Relaxed crystal structures

NbS2 (P63/mmc), relaxed in r2SCAN+rVV10:
{"group": "P6_3/mmc", "cell": {"a": 3.34, "c": 12.14}, "sites": [["Nb", "2b", 0, 0, 0.25], ["S", "4f", "1/3", "2/3", 0.1216]]}

LaBr2 (P63/mmc), relaxed in r2SCAN+rVV10:
{"group": "P6_3/mmc", "cell": {"a": 4.094, "c": 13.86}, "sites": [["La", "2b", 0, 0, 0.25], ["Br", "4f", "1/3", "2/3", 0.1109]]}

GdI2 (P63/mmc), relaxed in r2SCAN+rVV10:
{"group": "P6_3/mmc", "cell": {"a": 4.085, "c": 15.13}, "sites": [["Gd", "2b", 0, 0, 0.25], ["I", "4f", "1/3", "2/3", 0.1145]]}

CeBr2 (P63/mmc), relaxed in r2SCAN+rVV10:
{"group": "P6_3/mmc", "cell": {"a": 4.066, "c": 13.787}, "sites": [["Ce", "2b", 0, 0, 0.25], ["Br", "4f", "1/3", "2/3", 0.1118]]}

GdCl2 (P63/mmc), relaxed in r2SCAN+rVV10:
{"group": "P6_3/mmc", "cell": {"a": 3.731, "c": 12.895}, "sites": [["Gd", "2b", 0, 0, 0.25], ["Cl", "4f", "1/3", "2/3", 0.1145]]}

ZrCl2 (P63/mmc), relaxed in r2SCAN+rVV10:
{"group": "P6_3/mmc", "cell": {"a": 3.391, "c": 12.918}, "sites": [["Zr", "2b", 0, 0, 0.25], ["Cl", "4f", "1/3", "2/3", 0.1175]]}

ThCl2 (P63/mmc), relaxed in r2SCAN+rVV10:
{"group": "P6_3/mmc", "cell": {"a": 3.75, "c": 13.463}, "sites": [["Th", "2b", 0, 0, 0.25], ["Cl", "4f", "1/3", "2/3", 0.1076]]}
